Relaxed point defects in CsLu2CuTeSe3 (Cmcm)

Each is one defect in a periodic cell, named by the atoms that it adds and removes. Nearby atoms may have rearranged, and its site needn't be the most stable one. Unless it was free, the lattice is the bulk crystal's, which may come from another functional.

One Te vacancy (Cs10Cu10Lu20Se30Te9), relaxed in r2SCAN+rVV10:
79
Lattice="-10.3841 -7.3143 0 10.3841 -7.3143 0 0 -14.6286 14.3161" pbc="T T T"
Te -6.272 -7.314 0
Te -2.079 -7.314 0
Te 2.079 -7.314 0
Te 6.272 -7.314 0
Lu -4.158 -9.399 0.946
Lu 4.158 -9.399 0.946
Lu -8.288 -9.425 0.955
Lu 0 -9.404 0.955
Lu 8.288 -9.425 0.955
Se -6.228 -11.149 1.522
Se -2.077 -11.147 1.518
Se 2.077 -11.147 1.518
Se 6.228 -11.149 1.522
Se 0 -3.81 1.507
Cs 0 -13.132 3.528
Cu 0 -17.113 3.572
Se -2.078 -15.855 3.575
Se 2.078 -15.855 3.575
Cs -4.154 -13.119 3.577
Cs 4.154 -13.119 3.577
Cu -6.234 -9.813 3.579
Cu -2.079 -9.815 3.576
Cu 2.079 -9.815 3.576
Cu 6.234 -9.813 3.579
Se -4.155 -8.545 3.578
Se 0 -8.547 3.581
Se 4.155 -8.545 3.578
Cs -2.072 -5.807 3.578
Cs 2.072 -5.807 3.578
Se 0 -18.459 5.634
Se -2.073 -11.154 5.634
Se 2.073 -11.154 5.634
Se -6.232 -11.148 5.637
Se 6.232 -11.148 5.637
Lu -2.076 -16.72 6.207
Lu 2.076 -16.72 6.207
Lu -4.151 -9.412 6.204
Lu 0 -9.414 6.208
Lu 4.151 -9.412 6.204
Te -8.308 -14.629 7.158
Te -4.157 -14.629 7.158
Te 0 -14.629 7.158
Te 4.157 -14.629 7.158
Te 8.308 -14.629 7.158
Lu -4.151 -19.845 8.112
Lu 0 -19.843 8.108
Lu 4.151 -19.845 8.112
Lu -2.076 -12.537 8.109
Lu 2.076 -12.537 8.109
Se -6.232 -18.11 8.679
Se -2.073 -18.103 8.682
Se 2.073 -18.103 8.682
Se 6.232 -18.11 8.679
Se 0 -10.798 8.682
Cs -2.072 -23.451 10.738
Cs 2.072 -23.451 10.738
Se -4.155 -20.712 10.738
Se 0 -20.711 10.735
Se 4.155 -20.712 10.738
Cu -6.234 -19.445 10.737
Cu -2.079 -19.443 10.74
Cu 2.079 -19.443 10.74
Cu 6.234 -19.445 10.737
Cs -4.154 -16.138 10.739
Cs 4.154 -16.138 10.739
Se -2.078 -13.402 10.741
Se 2.078 -13.402 10.741
Cu 0 -12.144 10.744
Cs 0 -16.125 10.788
Se 0 -25.447 12.809
Se -6.228 -18.109 12.794
Se -2.077 -18.11 12.798
Se 2.077 -18.11 12.798
Se 6.228 -18.109 12.794
Lu -4.158 -19.858 13.37
Lu 0 -19.854 13.361
Lu 4.158 -19.858 13.37
Lu -8.288 -19.832 13.361
Lu 8.288 -19.832 13.361
